Relaxed structures: amorphous Ge43Sb6S28Te23

A learned potential made each cell by melting and quenching, and DFT then relaxed it at 0 K.

A cell of the glass, with its volume free (43 Ge, 28 S, 6 Sb and 23 Te atoms), relaxed in r2SCAN+rVV10:
100
Lattice="14.011 0 0 0 14.011 0 0 0 14.011" pbc="T T T"
Te 10.972 9.152 -0.001
Te 7.686 7.368 0.115
Sb 1.101 2.26 0.581
Ge 11.014 4.752 0.693
Ge 0.752 12.815 0.904
Ge 8.952 1.38 1.003
S 1.049 10.469 0.981
Te 6.907 11.743 1.034
Te 1.712 6.556 1.074
Te 10.677 13.319 1.091
Ge 5.051 4.678 1.363
Ge 9.986 6.969 1.35
S 6.974 3.549 1.647
S 4.621 8.861 1.815
Ge 5.901 7.007 1.973
S 12.651 4.322 2.192
Ge 7.379 13.921 2.31
Sb 11.92 10.304 2.544
Ge 12.277 2.05 2.63
Te 3.431 3.128 2.849
Ge 2.672 8.336 2.885
S 9.887 2.325 2.993
Sb 3.753 12.311 3.033
Ge 1.946 5.183 3.235
Ge 8.391 4.383 3.38
Te 13.015 7.881 3.399
S 9.617 10.056 3.448
Te 1.12 13.195 3.474
Ge 9.533 7.811 3.703
Sb 5.397 0.542 4.019
S 8.844 13.316 4.033
Te 7.03 7.082 4.342
S 3.431 6.567 4.374
Ge 0.948 9.604 4.499
Ge 6.639 10.5 4.532
S 0.252 4.851 4.625
Ge 9.546 1.274 5.233
Te 12.9 1.593 5.312
Te 4.025 10.501 5.262
Te 7.243 2.964 5.443
S 10.601 4.92 5.494
Ge 6.967 12.882 5.459
Sb 11.055 7.423 5.938
Te 11.754 11.047 6.336
Ge 2.548 6.741 6.542
S 1.184 8.501 6.58
Ge 11.957 3.52 6.74
Ge 1.225 4.656 6.661
Ge 7.626 9.913 6.744
S 1.221 12.669 6.89
Te 2.634 2.488 7.052
Ge 8.758 4.484 7.252
S 8.322 13.551 7.309
Ge 9.38 11.542 7.405
Te 4.64 13.704 7.444
Te 4.926 6.581 7.587
Te 8.699 7.722 7.653
Ge 3.075 11.514 7.76
S 13.372 4.804 7.939
S 10.309 2.787 8.107
Ge 13.602 11.781 8.115
S 6.059 10.2 8.355
S 6.615 3.19 9.263
Te 12.678 13.958 9.269
Ge 3.219 3.093 9.538
Ge 0.404 9.952 9.649
Ge 3.755 5.538 9.655
S 1.801 6.607 9.835
Ge 2.753 8.797 9.77
Ge 5.367 13.428 9.923
Te 12.314 8.378 10.015
Te 9.548 10.989 9.986
Ge 6.87 11.411 10.078
Ge 10.971 4.319 10.176
S 9.06 5.625 10.242
Ge 5.2 1.872 10.434
Sb 9.107 0.801 10.601
S 1.301 2.881 10.742
S 3.595 12.374 10.772
Ge 7.488 4.259 11.188
Ge 11.017 12.979 11.158
Ge 1.056 0.482 11.269
S 0.227 11.266 11.534
Te 5.403 6.112 11.645
S 10.441 2.577 11.802
S 6.297 10.224 11.872
S 2.918 8.986 12.224
Ge 12.953 8.048 12.526
S 7.79 13.989 12.516
Te 12.465 5.473 12.621
S 5.435 2.248 12.654
Ge 1.668 4.304 12.728
Ge 4.303 11.162 12.714
S 13.397 1.311 12.814
Ge 0.893 9.658 12.916
Ge 4.209 4.137 13.067
Ge 8.923 12.077 13.29
Ge 12.71 13.116 13.339
Ge 8.928 3.525 13.47
Te 2.824 0.137 13.815

A cell of the glass, with its volume free (43 Ge, 28 S, 6 Sb and 23 Te atoms), relaxed in r2SCAN+rVV10:
100
Lattice="13.9421 0 0 0 13.9421 0 0 0 13.9421" pbc="T T T"
Te 12.499 0.335 0.186
S 1.477 11.355 0.374
Ge 11.801 10.311 0.629
Ge 2.72 13.166 0.901
S 4.243 3.13 1.019
S 4.82 9.99 1.003
Ge 4.991 12.222 1.008
Te 12.065 4.609 1.103
S 13.527 7.931 1.178
Ge 10.325 8.381 1.356
S 8.086 8.636 1.353
Ge 1.787 8.09 1.571
Sb 10.001 2.751 1.73
S 2.288 5.836 1.68
Ge 4.694 5.291 2.102
Sb 9.433 12.868 2.103
S 0.706 2.316 2.209
Te 7.911 4.646 2.164
Ge 13.09 11.705 2.482
Ge 1.974 0.522 2.925
Ge 4.058 1.908 2.97
Te 6.576 1.212 3.116
S 7.843 11.43 3.232
Ge 5.968 12.621 3.221
S 10.775 7.636 3.418
Ge 13.075 7.479 3.46
Sb 1.097 4.356 3.617
S 11.05 11.851 3.587
Ge 1.788 9.208 3.86
S 2.824 11.267 3.857
S 5.465 8.075 4.027
S 13.568 9.821 4.136
Ge 8.073 5.798 4.547
Ge 7.817 8.351 4.465
Te 3.56 3.768 4.749
Ge 1.363 12.959 4.988
Te 9.928 2.28 5.149
Ge 4.707 11.815 5.213
Te 2.114 7.374 5.72
S 6.527 4.609 5.828
Ge 9.761 4.759 6.039
Te 3.649 0.069 6.134
Ge 4.661 7.867 6.092
Te 12.144 5.961 6.381
Sb 12.062 0.386 6.499
Sb 7.543 1.366 6.56
Te 0.243 2.382 6.736
Te 8.679 12.709 6.683
Ge 4.82 10.132 7.048
Te 8.117 8.03 7.219
Ge 6.208 6.292 7.305
Te 2.358 10.377 7.85
S 11.067 9.75 7.928
Te 13.497 12.364 8.046
S 9.196 4.529 8.177
Ge 12.516 3.94 8.29
Te 2.82 5.28 8.336
Ge 11.883 7.754 8.422
Ge 8.972 2.262 8.649
Ge 1.44 0.421 8.763
S 5.37 1.993 8.879
S 0.112 7.781 8.897
Ge 11.394 1.501 9.028
Ge 6.054 10.667 9.091
Ge 8.263 11.831 9.138
Ge 0.368 5.526 9.252
Ge 3.185 2.633 9.433
S 4.823 12.456 9.756
Te 6.47 5.595 9.922
Ge 7.027 2.974 10.046
Ge 2.611 11.999 9.965
S 10.813 6.82 10.145
Ge 10.157 10.31 10.062
Te 11.571 12.878 10.29
Ge 5.506 8.628 10.494
S 0.339 1.494 10.626
S 7.965 13.591 10.558
Ge 3.907 5.82 10.962
Te 2.893 9.45 11.225
Te 10.785 3.351 11.472
S 3.74 3.462 11.57
Ge 5.803 13.938 11.618
Te 0.366 5.671 11.923
Ge 12.179 7.239 11.903
S 7.188 9.28 11.909
Sb 0.257 13.368 11.928
Te 12.892 9.75 12.174
Ge 10.298 13.565 12.638
Te 6.845 2.667 12.657
S 8.808 5.997 12.73
Ge 13.119 3.066 12.835
S 2.618 0.52 12.983
Ge 9.322 1.969 13.132
Ge 7.39 7.632 13.408
Ge 2.234 2.878 13.497
S 6.588 12.747 13.535
Te 4.983 6.644 13.607
Ge 10.712 6.519 13.756
Ge 2.914 9.62 13.863
S 9.81 11.546 13.909

A cell of the glass, with its volume free (43 Ge, 28 S, 6 Sb and 23 Te atoms), relaxed in r2SCAN+rVV10:
100
Lattice="13.8875 0 0 0 13.8875 0 0 0 13.8875" pbc="T T T"
S 11.873 6.36 0.213
Te 9.546 0.892 0.331
Sb 7.567 5.422 0.328
Ge 11.025 12.551 0.64
Ge 4.619 2.27 0.874
Ge 4.352 13.648 0.866
Ge 5.154 8.217 1.118
Te 6.623 12.209 1.15
S 3.562 9.764 1.417
Te 2.338 3.218 1.77
S 4.68 6.168 1.941
Ge 9.854 10.626 1.917
Te 13.175 13.286 1.991
Ge 1.104 9.493 2.184
Te 12.217 3.354 2.344
Te 1.202 6.783 2.385
Ge 9.32 3.388 2.463
Ge 12.321 6.279 2.602
S 11.83 9.394 2.581
Te 7.246 8.643 2.791
Te 6.116 2.806 2.878
Te 3.601 13.164 3.346
Ge 5.006 10.589 3.376
S 9.672 12.203 3.6
Te 9.368 5.721 3.934
Ge 5.672 6.819 3.879
Ge 6.278 0.255 4.091
Ge 11.836 12.556 4.096
Ge 1.559 1.6 4.306
Te 9.143 1.551 4.621
Ge 12.262 10.195 4.659
Ge 12.498 2.92 4.911
Ge 1.616 7.182 5.112
Te 4.071 8.483 5.214
Te 0.881 9.879 5.172
S 0.69 3.618 5.255
Ge 6.697 5.078 5.38
Ge 12.201 0.514 5.719
Ge 11.019 4.731 5.717
Te 6.529 11.451 5.917
Ge 3.498 2.246 5.97
S 5.597 1.261 6.138
S 12.545 6.354 6.09
S 10.601 9.556 6.08
Te 4.003 4.79 6.21
S 0.56 13.879 6.175
Ge 7.743 2.871 6.544
Te 7.129 7.187 7.045
Sb 9.126 12.877 6.962
Ge 11.281 7.767 7.295
S 3.012 11.793 7.466
S 9.916 4.302 7.636
S 11.337 0.096 7.708
Ge 0.826 1.029 8.143
Ge 5.188 11.84 8.069
S 2.902 1.894 8.195
Ge 9.328 6.45 8.258
S 8.099 0.671 8.454
S 13.236 2.66 8.452
S 1.502 5.457 8.585
Ge 5.796 0.4 8.658
S 13.424 10.65 8.762
S 2.75 8.624 9.013
Ge 12.919 8.509 9.055
Te 6.497 3.542 9.159
Sb 4.692 5.738 9.201
Te 8.79 10.847 9.245
Ge 6.117 9.906 9.584
Sb 1.895 10.962 9.557
Ge 1.095 7.323 9.745
Ge 0.538 3.874 9.906
S 0.456 13.571 9.857
Ge 8.847 7.336 10.626
S 10.926 1.828 10.749
S 6.271 7.352 10.79
S 11.507 8.116 10.836
Sb 2.782 0.33 10.941
S 12.645 4.836 10.909
Ge 8.973 12.397 11.35
Te 5.754 0.25 11.475
Ge 7.05 2.539 11.547
Ge 2.224 2.964 11.509
Ge 9.075 1.035 11.568
Ge 3.957 4.733 11.607
S 5.429 10.705 11.662
Te 9.146 4.968 11.91
Te 11.578 12.004 11.975
Ge 1.197 7.004 12.198
Ge 7.327 11.104 12.753
Ge 11.453 2.694 12.887
S 3.25 6.488 12.901
Ge 13.509 5.288 12.985
Ge 6.542 7.622 13.034
Sb 11.809 9.145 13.016
Te 0.746 9.463 12.98
S 13.393 1.404 13.082
Ge 5.689 3.812 13.141
S 8.306 9.097 13.156
Te 2.198 13.051 13.449
Ge 0.836 3.12 13.512

A cell of the glass, with its volume free (43 Ge, 28 S, 6 Sb and 23 Te atoms), relaxed in r2SCAN+rVV10:
100
Lattice="14.0261 0 0 0 14.0261 0 0 0 14.0261" pbc="T T T"
S 7.018 3.794 0.029
Te 3.165 6.118 0.251
Ge 8.808 13.666 0.321
S 12.608 4.24 0.498
Ge 3.747 8.902 0.492
Te 7.745 10.945 0.632
S 7.299 7.085 0.653
Te 3.956 12.203 0.753
Ge 1.436 9.999 1.342
Ge 6.208 8.918 1.429
Te 11.279 11.664 1.703
Ge 10.223 2.205 1.841
Ge 3.415 2.351 2.164
Te 0.701 7.486 2.18
Ge 6.638 3.642 2.262
Sb 10.562 9.041 2.342
S 8.737 0.589 2.404
Ge 13.699 4.378 2.54
S 5.539 1.73 2.701
S 2.236 0.58 3.003
Te 9.103 4.372 2.996
Te 12.639 1.879 3.099
Te 5.213 5.694 3.086
Sb 13.27 12.611 3.443
Sb 2.654 4.595 3.469
Ge 12.728 8.134 3.716
Ge 7.033 8.846 3.884
Ge 3.01 8.235 3.964
Te 1.741 10.738 4.124
Te 12.032 5.691 4.316
S 8.521 10.427 4.682
S 8.27 7.128 4.799
Ge 2.249 0.819 5.225
S 5.221 9.235 5.208
S 12.182 11.372 5.311
Ge 13.717 9.624 5.501
Ge 13.307 2.533 5.718
Ge 9.455 4.299 5.802
S 2.097 7.417 5.895
Te 2.962 3.236 5.968
Te 6.876 3.383 6.014
S 0.229 0.369 6.088
Ge 8.995 8.768 6.132
Te 6.117 13.27 6.155
Te 10.802 1.923 6.553
S 11.071 8.671 6.939
Ge 3.631 13.735 6.923
Ge 3.988 6.424 6.974
Ge 0.622 4.89 7.134
S 3.153 11.59 7.326
Ge 5.866 9.633 7.384
Ge 12.238 12.787 7.438
Ge 7.629 1.085 7.458
S 9.881 12.04 7.741
Ge 0.569 9.273 7.902
S 7.81 8.647 7.992
Ge 6.068 4.436 8.336
S 10.326 5.484 8.375
Ge 5.299 11.839 8.429
S 4.533 8.152 8.543
S 13.976 3.322 8.649
S 2.651 5.309 8.656
S 13.716 7.224 8.778
Ge 10.761 10.129 8.761
S 13.004 10.858 8.852
Sb 3.126 1.349 9.114
Ge 11.683 2.993 9.052
Ge 8.362 4.892 9.435
Ge 8.598 13.206 9.4
Te 5.905 1.808 9.452
Ge 2.754 9.291 9.678
Ge 1.707 6.962 9.92
Te 12.873 0.491 9.96
Ge 11.295 6.839 10.056
S 8.007 11.303 10.599
S 8.891 3.097 10.706
Te 3.039 13.038 10.787
Ge 10.513 13.881 10.968
Te 8.434 6.865 11.188
Ge 9.791 10.014 11.258
S 12.032 4.972 11.361
Ge 13.494 11.915 11.794
Te 1.965 3.216 11.873
S 11.125 11.909 12.02
Te 4.853 8.941 12.064
S 0.967 8.909 12.187
Ge 13.477 2.05 12.306
Ge 1.323 6.645 12.388
Ge 9.785 4.188 12.544
Ge 5.807 2.445 12.582
Sb 6.016 6.309 12.718
Sb 5.918 12.034 12.678
S 6.966 0.322 12.939
Te 10.585 1.431 13.179
Ge 13.059 5.964 13.191
Ge 2.649 13.883 13.261
Ge 13.541 10.016 13.608
Ge 3.531 2.131 13.689
Te 11.527 8.159 13.7
Te 0.07 13.836 13.842

A cell of the glass, with its volume free (43 Ge, 28 S, 6 Sb and 23 Te atoms), relaxed in r2SCAN+rVV10:
100
Lattice="13.9733 0 0 0 13.9733 0 0 0 13.9733" pbc="T T T"
Ge 1.082 10.681 0.051
Sb 2.257 5.573 0.246
Ge 8.471 8.396 0.319
Ge 8.533 2.598 0.446
Te 8.516 5.662 0.44
S 12.717 5.074 0.606
Ge 12.014 8.623 1.118
S 1.394 8.734 1.113
Ge 12.863 13.437 1.142
S 4.318 6.695 1.191
Te 8.574 13.931 1.223
Ge 3.666 8.855 1.275
Te 10.078 10.616 1.318
S 1.14 12.582 1.301
Sb 6.009 12.389 1.931
S 7.005 8.556 2.135
Ge 0.908 3.046 2.173
Ge 4.803 1.237 2.516
S 13.122 1.378 2.502
Ge 11.994 5.01 2.691
Ge 7.789 10.526 2.866
Ge 11.667 12.056 2.962
Te 6.066 3.613 3.082
Ge 8.567 5.589 3.249
Te 10.874 7.262 3.314
Te 3.991 10.462 3.288
Te 10.148 3.358 3.442
Ge 8.109 0.955 3.712
S 13.905 4.499 3.871
Te 2.606 2.033 4.134
Sb 1.422 12.431 4.139
S 5.971 13.854 4.143
Te 13.361 10.478 4.167
Ge 3.753 5.902 4.485
Ge 0.117 0.896 4.604
Te 10.131 13.119 4.873
Te 5.781 7.573 5.214
Ge 8.586 10.956 5.339
Ge 12.755 3.057 5.597
Te 1.812 7.451 5.598
Sb 6.587 3.275 5.954
Sb 8.143 5.7 6.378
Te 10.127 9.204 6.473
Te 3.972 4.207 6.702
Ge 4.715 12.351 6.681
Te 12.571 6.533 6.916
S 7.457 12.271 6.899
Ge 4.99 9.467 6.973
Te 1.757 12.024 7.023
S 4.81 0.742 7.127
S 0.627 3.367 7.148
S 12.377 0.576 7.63
Te 9.971 3.753 7.784
Ge 3.105 8.017 7.785
Sb 13.53 9.161 7.826
Ge 0.755 5.579 8.31
S 6.858 8.698 8.269
Ge 0.049 1.742 8.619
Ge 4.275 5.984 8.635
Ge 6.724 6.406 8.577
Ge 10.291 10.689 8.742
Ge 1.764 13.929 8.846
Ge 10.733 6.088 8.945
Ge 12.424 12.553 8.859
S 6.383 3.212 9.01
Ge 5.78 1.085 9.09
Ge 6.987 11.852 9.166
S 1.424 8.459 9.301
S 4.66 11.831 9.265
S 7.622 13.923 9.731
S 11.937 9.213 9.775
Ge 8.133 9.757 9.915
Ge 3.89 13.956 10.133
S 0.455 12.638 10.183
S 2.86 3.044 10.262
Ge 8.355 3.417 10.383
Te 12.91 5.227 10.462
Ge 12.76 2.618 10.574
Ge 3.98 4.989 10.917
Ge 10.387 1.769 10.992
Te 7.831 6.162 10.985
Te 10.999 13.085 11.278
S 4.991 8.277 11.652
S 2.239 6.19 11.873
Ge 13.101 8.542 11.889
Ge 7.163 8.869 12.092
Ge 2.571 2.19 12.292
S 2.432 10.777 12.253
S 3.392 0.085 12.351
Te 6.673 2.297 12.437
Ge 13.446 13.244 12.462
Ge 5.768 4.819 12.78
Te 0.03 2.147 12.886
Ge 10.925 5.234 13.008
S 11.098 7.925 12.992
Te 6.319 11.451 12.996
Ge 4.293 9.851 13.075
S 10.588 2.504 13.206
S 12.996 10.619 13.186
S 3.638 3.449 13.904

A cell of the glass, with its volume free (43 Ge, 28 S, 6 Sb and 23 Te atoms), relaxed in r2SCAN+rVV10:
100
Lattice="14.0339 0 0 0 14.0339 0 0 0 14.0339" pbc="T T T"
Te 5.276 3.306 0.096
S 12.983 5.989 0.099
Te 11.687 10.232 0.145
Te 2.53 7.992 0.696
Ge 7.581 13.582 0.653
Ge 0.075 12.252 0.766
Ge 0.57 2.592 0.929
Ge 4.514 11.598 1.039
S 10.004 3.869 1.121
Te 10.073 13.847 1.129
Ge 6.364 5.509 1.246
Ge 11.258 5.677 1.42
Te 1.977 0.405 1.498
S 9.854 7.45 1.529
S 12.602 2.203 1.72
S 1.671 4.129 2.05
Te 5.863 9.357 2.007
Ge 0.436 6.155 2.056
Ge 10.049 11.297 2.054
Ge 8.203 4.371 2.396
Te 5.869 13.422 2.637
Te 2.27 10.881 2.697
Ge 5.299 2.231 2.798
S 7.638 2.314 3.044
Te 4.683 5.432 3.294
S 12.261 5.341 3.415
S 13.049 8.834 3.375
S 11.757 12.216 3.463
Ge 9.478 7.455 3.751
Ge 0.736 0.498 3.91
Ge 4.55 7.998 3.851
Ge 12.995 2.44 4.034
Sb 8.197 9.803 4.238
S 8.684 5.426 4.357
S 10.848 1.549 4.475
Ge 11.84 7.273 4.564
Ge 12.939 10.708 4.629
Ge 0.956 12.142 4.585
Sb 2.012 8.559 4.88
S 8.828 12.867 5.135
Te 2.682 1.479 5.414
Te 1.391 5.776 5.398
Ge 11.052 13.536 5.566
Te 6.318 8.232 5.827
Te 5.274 11.881 5.982
Te 6.439 1.797 6.495
Ge 13.13 6.413 6.537
Sb 9.238 2.73 6.722
Ge 9.513 9.557 6.723
S 1.519 12.016 6.765
Ge 3.278 13.419 6.804
Ge 7.616 13.271 7.023
Te 12.047 10.382 7.084
S 3.093 8.82 7.194
Te 12.205 4.044 7.345
S 9.727 7.326 7.299
Te 4.6 4.883 7.378
Ge 7.513 5.908 7.382
Ge 5.504 10.005 7.985
Ge 2.577 6.677 8.171
Te 10.092 0.708 8.541
Sb 1.061 3.684 8.647
Sb 13.364 7.895 8.736
S 8.556 4.123 8.805
Te 8.227 10.698 8.78
Ge 1.835 9.896 9.039
Ge 5.85 1.41 9.096
Ge 3.713 13.986 9.127
S 0.13 1.532 9.305
Ge 10.848 7.009 9.302
S 6.794 7.158 9.333
Ge 5.043 3.737 9.686
Ge 10.723 4.46 9.742
Te 4.03 11.547 10.058
Ge 7.985 0.498 10.188
S 3.002 8.134 10.172
Ge 1.759 0.556 10.548
Te 13.899 5.589 10.502
S 12.799 11.478 10.527
S 2.965 3.729 10.65
Ge 7.974 8.754 10.79
Ge 6.329 5.554 10.933
S 10.26 8.442 10.9
Ge 6.653 12.471 11.059
Ge 0.356 12.684 11.496
S 8.51 2.013 11.821
Ge 1.662 7.166 11.782
S 5.332 0.183 12.011
S 5.114 6.941 12.286
Ge 2.612 2.058 12.4
Te 8.421 5.32 12.378
Sb 11.143 12.305 12.37
S 0.507 2.976 12.784
S 1.45 11.324 13.018
S 13.047 13.83 12.991
Ge 6.856 1.361 13.192
Ge 3.182 5.769 13.277
Ge 0.407 8.9 13.267
Te 7.327 11.295 13.438
Ge 7.08 7.375 13.648
